Relaxed point defects in ZrO2 (Pca21)

Each is one defect in a periodic cell, named by the atoms that it adds and removes. Nearby atoms may have rearranged, and its site needn't be the most stable one. Unless it was free, the lattice is the bulk crystal's, which may come from another functional.

One Zr vacancy (O64Zr31, charge -4), loosely relaxed in r2SCAN:
95
Lattice="10.5737 0 0 5.2868 -10.1458 0 5.2868 0 -10.1966" pbc="T T T"
Zr 16.031 -3.904 -10.187
O 14.608 -9.958 -8.952
O 11.923 -0.22 -8.959
O 19.792 -10.013 -8.888
O 11.977 -5.276 -8.915
O 17.264 -5.279 -8.909
O 9.341 -4.868 -8.93
O 14.635 -4.894 -8.913
O 6.752 -0.298 -8.835
O 16.558 -7.984 -8.361
O 13.921 -7.283 -8.4
O 5.98 -2.9 -8.353
O 11.286 -2.897 -8.356
O 13.941 -2.254 -8.382
O 8.661 -2.226 -8.36
O 8.612 -7.223 -8.322
O 11.291 -7.964 -7.972
Zr 12.977 -8.98 -7.679
Zr 18.374 -8.996 -7.728
Zr 15.694 -6.269 -7.675
Zr 7.747 -3.898 -7.666
Zr 13.056 -3.905 -7.656
Zr 10.383 -1.181 -7.697
Zr 5.119 -1.101 -7.733
Zr 10.397 -6.277 -7.631
O 14.446 -9.97 -6.41
O 9.173 -9.925 -6.361
O 6.485 -5.264 -6.363
O 9.134 -4.873 -6.356
O 14.436 -4.886 -6.372
O 11.825 -0.208 -6.432
O 11.795 -5.267 -6.346
O 6.501 -0.207 -6.332
O 7.25 -7.962 -5.853
O 15.163 -7.259 -5.851
O 7.232 -2.884 -5.819
O 12.525 -2.889 -5.803
O 4.585 -2.185 -5.83
O 9.887 -2.182 -5.833
O 12.592 -8.019 -5.658
O 9.889 -7.207 -5.728
Zr 16.048 -8.975 -5.168
Zr 10.754 -8.94 -5.105
Zr 8.084 -6.271 -5.081
Zr 13.402 -6.262 -5.079
Zr 5.448 -3.88 -5.095
Zr 10.739 -3.875 -5.085
Zr 8.104 -1.174 -5.11
Zr 13.404 -1.169 -5.117
O 14.662 -9.934 -3.872
O 11.981 -0.166 -3.901
O 9.368 -9.967 -3.832
O 12.01 -5.257 -3.811
O 6.761 -5.209 -3.819
O 9.38 -4.879 -3.81
O 14.665 -4.898 -3.814
O 6.73 -0.192 -3.805
O 6 -7.922 -3.384
O 8.656 -7.266 -3.291
O 13.913 -7.248 -3.263
O 5.985 -2.855 -3.276
O 11.273 -2.873 -3.257
O 3.345 -2.184 -3.279
O 8.65 -2.21 -3.332
O 11.262 -7.972 -3.228
Zr 7.692 -8.953 -2.513
Zr 13.079 -8.968 -2.539
Zr 5.123 -6.324 -2.456
Zr 10.405 -6.264 -2.549
Zr 7.775 -3.86 -2.545
Zr 13.048 -3.874 -2.539
Zr 5.121 -1.154 -2.549
Zr 10.423 -1.118 -2.503
O 14.308 -10.123 -1.405
O 1.381 -0.358 -1.395
O 9.174 -9.889 -1.282
O 11.805 -5.273 -1.278
O 6.488 -5.189 -1.271
O 9.133 -4.885 -1.276
O 3.865 -4.775 -1.273
O 6.459 -0.168 -1.278
O 7.277 -7.835 -0.889
O 4.513 -7.15 -0.777
O 12.511 -7.988 -0.696
O 9.912 -7.211 -0.695
O 1.949 -2.93 -0.668
O 7.206 -2.85 -0.729
O 9.875 -2.228 -0.723
O 4.569 -2.14 -0.715
Zr 10.713 -8.956 -0.025
Zr 8.05 -6.282 -0.024
Zr 13.456 -6.293 -0.023
Zr 5.426 -3.856 -0.013
Zr 2.74 -1.123 -0.03
Zr 8.119 -1.138 -0.004

One Zr vacancy (O64Zr31, charge -3, atomic moments summing to 0.9 μB), loosely relaxed in r2SCAN:
95
Lattice="10.5737 0 0 5.2868 -10.1458 0 5.2868 0 -10.1966" pbc="T T T"
Zr 10.72 -3.879 -10.195
Zr 16.002 -3.891 -10.182
Zr 18.611 -6.267 -10.147
O 14.621 -9.964 -8.966
O 11.927 -0.221 -8.966
O 19.789 -10.003 -8.9
O 11.971 -5.293 -8.916
O 17.247 -5.271 -8.897
O 14.631 -4.899 -8.903
O 9.309 -4.845 -8.92
O 6.75 -0.286 -8.854
O 16.561 -7.969 -8.378
O 13.901 -7.287 -8.395
O 5.982 -2.893 -8.356
O 11.284 -2.908 -8.364
O 8.657 -2.206 -8.353
O 13.943 -2.249 -8.391
O 8.602 -7.218 -8.315
O 11.259 -7.996 -7.889
Zr 12.983 -8.994 -7.682
Zr 18.369 -9.005 -7.728
Zr 15.674 -6.275 -7.656
Zr 7.755 -3.879 -7.656
Zr 13.059 -3.901 -7.656
Zr 10.391 -1.185 -7.7
Zr 5.121 -1.092 -7.746
Zr 10.391 -6.266 -7.628
O 14.458 -9.965 -6.423
O 9.18 -9.922 -6.375
O 6.485 -5.261 -6.368
O 9.141 -4.875 -6.358
O 14.428 -4.889 -6.361
O 11.833 -0.212 -6.438
O 11.798 -5.276 -6.342
O 6.516 -0.221 -6.344
O 7.245 -7.964 -5.852
O 15.164 -7.251 -5.828
O 7.241 -2.894 -5.808
O 12.522 -2.891 -5.81
O 4.584 -2.177 -5.842
O 9.891 -2.182 -5.832
O 9.889 -7.195 -5.705
O 12.609 -8.032 -5.628
Zr 16.049 -8.985 -5.179
Zr 10.757 -8.944 -5.123
Zr 8.09 -6.275 -5.093
Zr 13.394 -6.264 -5.064
Zr 5.448 -3.859 -5.12
Zr 10.74 -3.876 -5.087
Zr 8.109 -1.172 -5.12
Zr 13.405 -1.171 -5.127
O 14.65 -9.927 -3.887
O 11.977 -0.166 -3.905
O 9.367 -9.969 -3.844
O 12.012 -5.256 -3.798
O 6.738 -5.233 -3.82
O 9.366 -4.872 -3.812
O 14.672 -4.881 -3.812
O 6.719 -0.201 -3.823
O 5.99 -7.94 -3.372
O 8.639 -7.264 -3.28
O 5.992 -2.863 -3.288
O 3.343 -2.197 -3.29
O 8.656 -2.195 -3.323
O 11.265 -7.971 -3.22
O 13.95 -7.234 -3.211
O 11.284 -2.884 -3.247
Zr 13.074 -8.973 -2.579
Zr 5.194 -6.265 -2.581
Zr 10.388 -6.266 -2.556
Zr 5.12 -1.163 -2.566
Zr 7.702 -8.973 -2.515
Zr 7.78 -3.851 -2.545
Zr 13.038 -3.873 -2.527
Zr 10.422 -1.111 -2.518
O 14.324 -10.09 -1.414
O 1.392 -0.378 -1.404
O 9.178 -9.911 -1.286
O 11.771 -5.276 -1.26
O 6.496 -5.171 -1.296
O 3.857 -4.932 -1.256
O 9.127 -4.886 -1.27
O 6.467 -0.167 -1.293
O 7.24 -7.829 -0.896
O 4.551 -2.203 -0.753
O 12.569 -7.99 -0.684
O 9.905 -7.231 -0.701
O 1.966 -2.964 -0.662
O 7.21 -2.849 -0.725
O 9.882 -2.212 -0.731
O 4.645 -6.948 -0.648
Zr 10.716 -8.97 -0.03
Zr 8.047 -6.288 -0.026
Zr 2.747 -1.131 -0.03
Zr 8.12 -1.128 -0.021

One interstitial O atom (O65Zr32, charge -1, atomic moments summing to 0.9 μB), loosely relaxed in r2SCAN:
97
Lattice="10.5737 0 0 5.2868 -10.1458 0 5.2868 0 -10.1966" pbc="T T T"
Zr 18.656 -6.26 -10.185
Zr 16.008 -3.899 -10.196
Zr 10.681 -3.849 -10.168
Zr 10.704 -9.001 -10.083
Zr 13.364 -6.312 -10.107
O 12.636 -8.243 -9.872
O 14.626 -9.976 -8.942
O 19.892 -9.989 -8.906
O 11.951 -5.315 -8.887
O 17.274 -5.277 -8.912
O 9.325 -4.884 -8.897
O 14.623 -4.885 -8.911
O 6.634 -0.34 -8.883
O 11.975 -0.203 -8.93
O 16.532 -7.981 -8.359
O 8.599 -7.256 -8.354
O 8.636 -2.211 -8.398
O 5.964 -2.949 -8.33
O 11.278 -2.908 -8.336
O 13.908 -2.209 -8.342
O 13.911 -7.15 -8.128
O 11.089 -8.119 -8.032
Zr 18.328 -8.974 -7.654
Zr 13.002 -8.939 -7.694
Zr 10.39 -1.196 -7.662
Zr 10.389 -6.259 -7.611
Zr 15.71 -6.256 -7.616
Zr 7.76 -3.89 -7.646
Zr 13.05 -3.929 -7.634
Zr 5.118 -1.224 -7.623
O 9.146 -9.978 -6.377
O 14.418 -9.97 -6.412
O 9.154 -4.888 -6.361
O 6.515 -0.208 -6.355
O 11.799 -0.224 -6.399
O 6.516 -5.267 -6.335
O 11.8 -5.28 -6.338
O 14.451 -4.868 -6.33
O 7.237 -7.98 -5.858
O 9.879 -7.228 -5.783
O 15.191 -7.246 -5.778
O 7.236 -2.894 -5.811
O 12.517 -2.913 -5.806
O 4.596 -2.212 -5.789
O 9.87 -2.195 -5.818
O 12.563 -7.995 -5.724
Zr 16.003 -8.992 -5.167
Zr 10.754 -8.941 -5.131
Zr 8.102 -6.273 -5.101
Zr 13.43 -6.277 -5.055
Zr 5.458 -3.917 -5.054
Zr 10.745 -3.896 -5.079
Zr 8.086 -1.183 -5.106
Zr 13.392 -1.218 -5.126
O 9.373 -9.992 -3.864
O 11.987 -0.249 -3.858
O 14.642 -9.972 -3.839
O 6.767 -5.284 -3.766
O 12.026 -5.269 -3.794
O 9.372 -4.894 -3.805
O 14.701 -4.92 -3.77
O 6.712 -0.192 -3.821
O 5.974 -8.002 -3.444
O 8.744 -7.345 -3.413
O 6.015 -2.871 -3.272
O 11.281 -2.896 -3.252
O 3.356 -2.208 -3.273
O 8.648 -2.184 -3.253
O 11.302 -7.963 -3.243
O 13.968 -7.265 -3.183
Zr 7.78 -9.001 -2.689
Zr 13.06 -8.966 -2.56
Zr 5.134 -1.183 -2.572
Zr 5.254 -6.349 -2.461
Zr 10.404 -6.265 -2.542
Zr 7.774 -3.883 -2.506
Zr 13.08 -3.91 -2.53
Zr 10.411 -1.182 -2.549
O 7.199 -7.368 -1.521
O 14.431 -9.962 -1.27
O 9.131 -9.925 -1.319
O 11.782 -5.262 -1.256
O 9.145 -4.894 -1.263
O 6.494 -0.186 -1.279
O 1.22 -0.072 -1.288
O 6.435 -5.084 -1.236
O 3.835 -4.908 -1.233
O 12.528 -7.973 -0.698
O 9.867 -7.26 -0.677
O 1.921 -2.855 -0.722
O 7.216 -2.842 -0.69
O 4.557 -2.162 -0.735
O 9.878 -2.179 -0.707
O 4.656 -7.263 -0.605
Zr 10.728 -8.972 -0.012
Zr 8.082 -1.18 0
Zr 2.781 -1.136 -0.025

One interstitial O atom (O65Zr32, charge -3, atomic moments summing to 0.7 μB), loosely relaxed in r2SCAN:
97
Lattice="10.5737 0 0 5.2868 -10.1458 0 5.2868 0 -10.1966" pbc="T T T"
Zr 15.982 -3.906 -10.187
Zr 10.681 -3.841 -10.184
Zr 10.947 -8.806 -10.071
Zr 13.249 -6.493 -10.089
O 12.97 -8.574 -9.715
O 19.94 -9.932 -8.95
O 14.741 -10.089 -8.92
O 11.951 -5.279 -8.881
O 17.257 -5.279 -8.908
O 9.317 -4.878 -8.916
O 14.611 -4.897 -8.915
O 12.027 -0.197 -8.94
O 6.637 -0.408 -8.842
O 16.517 -7.98 -8.371
O 8.602 -7.231 -8.352
O 8.652 -2.239 -8.374
O 13.923 -2.196 -8.364
O 5.943 -2.967 -8.312
O 11.295 -2.918 -8.344
O 13.87 -7.105 -8.057
O 11.137 -8.099 -7.985
Zr 13.034 -8.972 -7.671
Zr 18.367 -8.97 -7.702
Zr 7.748 -3.891 -7.653
Zr 13.075 -3.938 -7.663
Zr 5.109 -1.191 -7.657
Zr 10.399 -6.245 -7.635
Zr 15.696 -6.246 -7.627
Zr 10.438 -1.236 -7.643
O 9.158 -9.966 -6.397
O 14.445 -9.991 -6.408
O 9.162 -4.881 -6.367
O 11.833 -0.224 -6.413
O 6.513 -5.27 -6.333
O 11.819 -5.275 -6.341
O 14.467 -4.845 -6.331
O 6.525 -0.213 -6.338
O 7.254 -7.97 -5.895
O 9.881 -7.217 -5.771
O 15.191 -7.241 -5.793
O 7.245 -2.896 -5.807
O 12.52 -2.895 -5.82
O 4.599 -2.194 -5.783
O 9.883 -2.2 -5.794
O 12.575 -7.998 -5.675
Zr 16.02 -8.991 -5.207
Zr 10.762 -8.932 -5.128
Zr 8.091 -6.269 -5.1
Zr 13.436 -6.261 -5.064
Zr 10.759 -3.904 -5.076
Zr 8.09 -1.187 -5.097
Zr 13.404 -1.198 -5.126
Zr 5.462 -3.906 -5.046
O 9.366 -9.971 -3.875
O 14.65 -9.963 -3.865
O 11.985 -0.215 -3.865
O 6.775 -5.256 -3.773
O 12.026 -5.26 -3.793
O 9.38 -4.885 -3.807
O 14.691 -4.902 -3.777
O 6.719 -0.184 -3.814
O 16.544 -7.967 -3.536
O 8.696 -7.306 -3.37
O 6.007 -2.852 -3.272
O 11.281 -2.879 -3.258
O 3.347 -2.192 -3.279
O 8.642 -2.182 -3.253
O 11.274 -7.96 -3.238
O 13.952 -7.259 -3.215
Zr 13.06 -8.954 -2.557
Zr 7.703 -8.941 -2.639
Zr 5.122 -1.158 -2.577
Zr 10.37 -6.263 -2.525
Zr 7.772 -3.887 -2.477
Zr 13.068 -3.885 -2.519
Zr 10.407 -1.156 -2.549
Zr 5.241 -6.387 -2.428
O 6.881 -7.494 -1.419
O 14.42 -9.975 -1.329
O 9.151 -9.926 -1.34
O 11.755 -5.251 -1.257
O 6.398 -5.073 -1.252
O 9.1 -4.932 -1.254
O 6.49 -0.186 -1.28
O 1.249 -0.125 -1.294
O 3.809 -4.881 -1.242
O 4.548 -2.163 -0.753
O 12.464 -7.963 -0.714
O 4.479 -7.257 -0.667
O 9.815 -7.293 -0.714
O 1.92 -2.852 -0.696
O 7.214 -2.82 -0.685
O 9.871 -2.201 -0.734
Zr 10.704 -8.988 -0.019
Zr 13.348 -6.256 -0.005
Zr 2.785 -1.089 -0.009
Zr 8.126 -1.135 -0.023

One interstitial Zr atom (O64Zr33, charge +4), loosely relaxed in r2SCAN:
97
Lattice="10.5737 0 0 5.2868 -10.1458 0 5.2868 0 -10.1966" pbc="T T T"
Zr 13.279 -5.979 -10.19
Zr 10.749 -8.925 -10.132
Zr 8.004 -1.499 -10.055
Zr 13.592 -1.291 -10.107
Zr 14.113 -8.803 -10.033
Zr 16.958 -8.907 -9.9
O 15.333 -10.095 -9.077
O 12.656 -9.883 -9.027
O 15.258 -0.19 -8.978
O 11.993 -5.166 -8.859
O 17.305 -5.176 -8.87
O 14.658 -4.922 -8.909
O 9.393 -4.838 -8.879
O 18.048 -10.066 -8.765
O 6.326 -2.61 -8.716
O 8.698 -7.324 -8.539
O 13.922 -7.338 -8.541
O 11.485 -2.69 -8.549
O 14.166 -2.388 -8.419
O 8.814 -2.255 -8.361
O 11.321 -7.871 -8.305
O 16.721 -7.843 -8.15
Zr 10.373 -6.246 -7.631
Zr 15.683 -6.206 -7.612
Zr 7.789 -3.889 -7.601
Zr 13.047 -3.849 -7.585
Zr 5.238 -1.388 -7.46
Zr 10.534 -1.279 -7.497
Zr 13.025 -8.68 -7.208
Zr 18.529 -8.667 -7.196
O 14.377 -10.043 -6.413
O 6.468 -0.055 -6.373
O 11.76 -0.042 -6.355
O 9.146 -10.099 -6.322
O 6.443 -5.222 -6.31
O 11.724 -5.222 -6.327
O 9.083 -4.926 -6.307
O 14.397 -4.928 -6.341
O 14.768 -7.469 -6.085
O 6.934 -2.696 -6.069
O 9.519 -7.484 -6.038
O 12.269 -2.732 -6.005
O 9.69 -2.287 -5.863
O 4.369 -2.352 -5.844
O 7.011 -7.837 -5.576
O 12.191 -7.778 -5.649
Zr 15.874 -8.96 -5.11
Zr 8.013 -1.206 -5.115
Zr 13.294 -1.234 -5.075
Zr 10.601 -9.003 -5.017
Zr 8.052 -6.187 -4.951
Zr 13.331 -6.185 -5.014
Zr 5.389 -3.892 -5.008
Zr 10.654 -3.899 -5.046
O 11.863 -0.223 -3.866
O 9.228 -9.97 -3.787
O 14.539 -9.97 -3.842
O 11.932 -5.276 -3.776
O 6.674 -5.22 -3.751
O 9.342 -4.924 -3.761
O 14.597 -4.912 -3.802
O 6.604 -0.224 -3.83
O 13.945 -7.305 -3.361
O 11.298 -2.835 -3.376
O 3.364 -2.237 -3.352
O 8.622 -2.217 -3.385
O 5.891 -7.969 -3.26
O 8.649 -7.305 -3.256
O 5.991 -2.834 -3.289
O 11.224 -8.013 -3.236
Zr 7.608 -9.009 -2.698
Zr 13.043 -9.012 -2.611
Zr 13.02 -3.883 -2.596
Zr 10.378 -1.161 -2.553
Zr 5.098 -6.267 -2.498
Zr 10.441 -6.329 -2.481
Zr 7.771 -3.82 -2.525
Zr 5.069 -1.162 -2.485
O 8.846 -10.138 -1.331
O 9.159 -4.925 -1.262
O 3.872 -4.815 -1.279
O 1.074 -0.094 -1.28
O 14.372 -9.945 -1.223
O 11.786 -5.254 -1.237
O 6.487 -5.192 -1.241
O 6.506 -0.162 -1.206
O 12.684 -7.75 -0.935
O 12.418 -2.894 -0.907
O 9.844 -2.301 -0.884
O 7.287 -7.827 -0.796
O 7.241 -2.858 -0.755
O 4.493 -2.218 -0.758
O 4.651 -7.183 -0.698
O 10.039 -7.413 -0.617
Zr 13.464 -6.104 -0.008
Zr 10.745 -3.906 -0.028
Zr 5.467 -3.799 -0.005

One interstitial Zr atom (O64Zr33, charge +3, atomic moments summing to 0.8 μB), loosely relaxed in r2SCAN:
97
Lattice="10.5737 0 0 5.2868 -10.1458 0 5.2868 0 -10.1966" pbc="T T T"
Zr 10.684 -8.889 -10.139
Zr 13.48 -1.223 -10.139
Zr 16.604 -8.916 -10.014
Zr 13.905 -8.789 -10.019
Zr 8.071 -1.518 -9.936
O 12.484 -9.981 -8.996
O 9.805 -0.061 -9.045
O 20.25 -10.084 -8.856
O 12.02 -5.209 -8.898
O 17.29 -5.187 -8.888
O 9.383 -4.865 -8.898
O 14.669 -4.89 -8.919
O 12.411 -0.073 -8.768
O 6.305 -2.602 -8.642
O 8.725 -7.316 -8.536
O 13.929 -7.337 -8.519
O 11.438 -2.798 -8.465
O 14.108 -2.312 -8.397
O 11.351 -7.877 -8.303
O 8.822 -2.32 -8.269
O 16.718 -7.867 -8.246
Zr 10.4 -6.247 -7.646
Zr 15.697 -6.227 -7.649
Zr 7.789 -3.945 -7.586
Zr 13.071 -3.875 -7.614
Zr 10.567 -1.23 -7.568
Zr 5.182 -1.272 -7.54
Zr 18.525 -8.802 -7.399
Zr 13.038 -8.693 -7.171
O 14.406 -10.038 -6.407
O 14.449 -4.915 -6.352
O 6.481 -0.079 -6.358
O 9.138 -10.073 -6.291
O 6.463 -5.273 -6.339
O 11.77 -5.264 -6.344
O 9.125 -4.927 -6.324
O 11.791 -0.129 -6.317
O 14.817 -7.463 -6.079
O 9.623 -7.454 -6.025
O 12.437 -2.862 -5.889
O 7.112 -2.824 -5.92
O 4.514 -2.271 -5.849
O 9.832 -2.22 -5.791
O 7.089 -7.906 -5.72
O 12.272 -7.827 -5.583
Zr 15.931 -8.979 -5.135
Zr 10.694 -3.895 -5.054
Zr 8.065 -1.212 -5.096
Zr 13.331 -1.246 -5.067
Zr 10.601 -8.99 -5.002
Zr 8.071 -6.242 -5.019
Zr 13.368 -6.165 -5.019
Zr 5.427 -3.891 -5.045
O 9.255 -9.98 -3.774
O 14.58 -9.945 -3.83
O 11.961 -5.271 -3.782
O 6.698 -5.229 -3.796
O 9.345 -4.923 -3.793
O 14.626 -4.9 -3.811
O 6.637 -0.217 -3.821
O 11.899 -0.232 -3.85
O 5.936 -7.927 -3.365
O 8.658 -7.307 -3.307
O 13.949 -7.273 -3.329
O 11.282 -2.857 -3.307
O 5.984 -2.85 -3.271
O 3.378 -2.239 -3.331
O 8.632 -2.178 -3.318
O 11.214 -8.01 -3.202
Zr 7.623 -8.995 -2.711
Zr 13.05 -8.983 -2.597
Zr 13.033 -3.88 -2.579
Zr 7.757 -3.819 -2.568
Zr 5.124 -6.26 -2.527
Zr 10.424 -6.298 -2.499
Zr 5.081 -1.172 -2.486
Zr 10.393 -1.149 -2.53
O 6.344 -10.142 -1.298
O 8.883 -10.101 -1.324
O 6.507 -5.178 -1.278
O 3.871 -4.837 -1.281
O 9.185 -4.809 -1.293
O 14.367 -9.923 -1.217
O 11.782 -5.237 -1.245
O 6.528 -0.212 -1.223
O 12.631 -7.795 -0.893
O 7.204 -7.741 -0.872
O 12.468 -2.875 -0.859
O 9.883 -2.191 -0.78
O 9.881 -7.277 -0.652
O 4.626 -7.188 -0.734
O 7.249 -2.869 -0.732
O 4.531 -2.219 -0.722
Zr 8.06 -5.96 -0.06
Zr 13.427 -6.154 -0.023
Zr 10.76 -3.855 -0.032
Zr 5.471 -3.845 -0.001

O in place of one Zr atom (O65Zr31, charge -2), loosely relaxed in r2SCAN:
96
Lattice="10.5737 0 0 5.2868 -10.1458 0 5.2868 0 -10.1966" pbc="T T T"
Zr 13.39 -6.169 -10.173
Zr 16.029 -3.868 -10.19
Zr 18.643 -6.261 -10.141
O 14.622 -9.962 -8.974
O 11.92 -0.216 -8.971
O 19.779 -10.004 -8.913
O 11.97 -5.292 -8.899
O 17.271 -5.286 -8.913
O 9.327 -4.858 -8.928
O 14.626 -4.91 -8.923
O 6.751 -0.267 -8.868
O 16.559 -7.965 -8.383
O 13.889 -7.269 -8.375
O 5.984 -2.901 -8.355
O 11.278 -2.904 -8.383
O 13.942 -2.255 -8.394
O 8.655 -2.206 -8.361
O 8.623 -7.227 -8.331
O 11.242 -8.015 -7.762
Zr 5.122 -1.081 -7.766
Zr 12.988 -8.992 -7.671
Zr 18.369 -9.008 -7.735
Zr 7.763 -3.878 -7.659
Zr 10.389 -1.185 -7.703
Zr 10.385 -6.27 -7.585
Zr 15.682 -6.282 -7.641
Zr 13.044 -3.878 -7.637
O 14.461 -9.957 -6.428
O 9.186 -9.918 -6.386
O 6.485 -5.259 -6.376
O 9.132 -4.881 -6.355
O 14.426 -4.884 -6.376
O 6.526 -0.235 -6.354
O 11.83 -0.204 -6.444
O 11.791 -5.272 -6.321
O 4.577 -2.168 -5.86
O 7.242 -7.965 -5.842
O 15.173 -7.235 -5.808
O 7.237 -2.895 -5.81
O 12.507 -2.886 -5.817
O 9.884 -2.183 -5.838
O 12.637 -8.05 -5.573
O 9.872 -7.178 -5.643
Zr 16.038 -8.978 -5.174
Zr 10.771 -8.937 -5.152
Zr 13.407 -1.174 -5.153
Zr 8.068 -6.274 -5.082
Zr 13.38 -6.253 -5.064
Zr 10.724 -3.87 -5.067
Zr 5.444 -3.845 -5.144
Zr 8.105 -1.168 -5.127
O 9.337 -9.943 -3.851
O 14.644 -9.926 -3.888
O 11.974 -0.169 -3.926
O 12.001 -5.257 -3.787
O 6.707 -5.224 -3.83
O 9.345 -4.884 -3.802
O 14.645 -4.854 -3.835
O 6.696 -0.205 -3.829
O 5.998 -7.944 -3.325
O 5.981 -2.868 -3.285
O 3.336 -2.187 -3.304
O 8.652 -2.201 -3.333
O 11.24 -7.974 -3.211
O 8.576 -7.246 -3.197
O 13.952 -7.217 -3.19
O 11.276 -2.885 -3.24
Zr 7.713 -9.043 -2.601
Zr 13.057 -8.97 -2.589
Zr 10.377 -6.269 -2.552
Zr 5.174 -6.216 -2.631
Zr 7.772 -3.841 -2.556
Zr 5.111 -1.163 -2.572
Zr 13.041 -3.873 -2.522
Zr 10.403 -1.113 -2.509
O 14.286 -10.106 -1.428
O 1.408 -0.39 -1.432
O 9.158 -9.897 -1.293
O 11.765 -5.296 -1.25
O 6.534 -5.226 -1.289
O 3.872 -4.983 -1.278
O 9.149 -4.849 -1.26
O 6.445 -0.162 -1.292
O 4.55 -2.207 -0.764
O 12.562 -7.968 -0.688
O 7.081 -7.933 -0.709
O 9.773 -7.264 -0.706
O 4.844 -7.103 -0.651
O 1.976 -2.97 -0.662
O 7.208 -2.868 -0.733
O 9.887 -2.197 -0.722
O 5.65 -8.283 -0.43
Zr 10.713 -8.971 -0.029
Zr 5.432 -3.882 -0.013
Zr 2.749 -1.131 -0.028
Zr 8.108 -1.133 -0.02

O in place of one Zr atom (O65Zr31, charge -4), loosely relaxed in r2SCAN:
96
Lattice="10.5737 0 0 5.2868 -10.1458 0 5.2868 0 -10.1966" pbc="T T T"
Zr 15.981 -8.948 -10.194
Zr 16.017 -3.892 -10.158
Zr 18.613 -6.197 -10.139
Zr 13.359 -1.195 -10.142
O 14.615 -9.963 -8.942
O 19.803 -10.027 -8.906
O 11.97 -5.285 -8.905
O 17.262 -5.264 -8.861
O 9.33 -4.865 -8.909
O 14.633 -4.901 -8.891
O 11.919 -0.212 -8.94
O 6.764 -0.293 -8.82
O 16.562 -7.965 -8.369
O 13.913 -7.298 -8.423
O 11.3 -2.885 -8.379
O 8.668 -2.228 -8.357
O 8.597 -7.206 -8.3
O 5.988 -2.894 -8.33
O 13.95 -2.268 -8.343
O 11.284 -7.978 -7.955
Zr 12.981 -8.979 -7.658
Zr 18.393 -8.997 -7.738
Zr 10.384 -1.186 -7.685
Zr 5.128 -1.092 -7.72
Zr 10.384 -6.292 -7.611
Zr 15.678 -6.278 -7.64
Zr 7.753 -3.866 -7.604
Zr 13.042 -3.918 -7.634
O 14.449 -9.977 -6.396
O 9.185 -9.929 -6.362
O 14.424 -4.887 -6.353
O 11.839 -0.222 -6.431
O 6.465 -5.26 -6.333
O 11.774 -5.256 -6.333
O 9.112 -4.896 -6.327
O 6.505 -0.204 -6.309
O 7.271 -7.971 -5.925
O 15.147 -7.278 -5.875
O 7.24 -2.865 -5.8
O 12.522 -2.892 -5.793
O 4.593 -2.186 -5.817
O 9.894 -2.194 -5.847
O 12.599 -8.007 -5.662
O 9.898 -7.217 -5.711
Zr 16.078 -8.982 -5.189
Zr 10.785 -8.934 -5.071
Zr 8.064 -6.319 -5.053
Zr 13.398 -6.25 -5.064
Zr 5.448 -3.878 -5.066
Zr 10.722 -3.875 -5.058
Zr 8.112 -1.155 -5.072
Zr 13.42 -1.179 -5.117
O 11.999 -0.169 -3.896
O 9.389 -9.97 -3.821
O 14.717 -9.898 -3.839
O 6.77 -5.21 -3.793
O 12.018 -5.243 -3.792
O 9.384 -4.903 -3.794
O 14.693 -4.887 -3.79
O 6.773 -0.178 -3.769
O 6.15 -7.829 -3.57
O 8.699 -2.26 -3.376
O 8.721 -7.306 -3.298
O 13.912 -7.175 -3.281
O 6.01 -2.834 -3.268
O 3.358 -2.19 -3.274
O 11.326 -7.96 -3.198
O 11.291 -2.887 -3.237
Zr 7.704 -8.975 -2.527
Zr 13.166 -8.916 -2.454
Zr 5.176 -6.41 -2.451
Zr 10.415 -6.272 -2.547
Zr 7.781 -3.866 -2.545
Zr 13.078 -3.876 -2.525
Zr 5.147 -1.135 -2.533
Zr 10.434 -1.148 -2.489
O 8.873 -0.24 -1.477
O 15.23 -8.212 -1.436
O 1.378 -0.363 -1.384
O 9.15 -9.89 -1.264
O 6.469 -5.176 -1.269
O 9.125 -4.89 -1.261
O 11.788 -5.274 -1.24
O 3.839 -4.867 -1.242
O 6.412 -0.113 -1.246
O 7.267 -7.762 -0.983
O 9.924 -7.213 -0.692
O 1.97 -2.949 -0.651
O 7.2 -2.866 -0.731
O 9.902 -2.255 -0.682
O 4.566 -2.164 -0.726
O 12.598 -7.96 -0.635
O 4.659 -7.074 -0.51
Zr 8.049 -6.267 -0.02
Zr 5.413 -3.872 -0.007
Zr 2.738 -1.131 -0.022
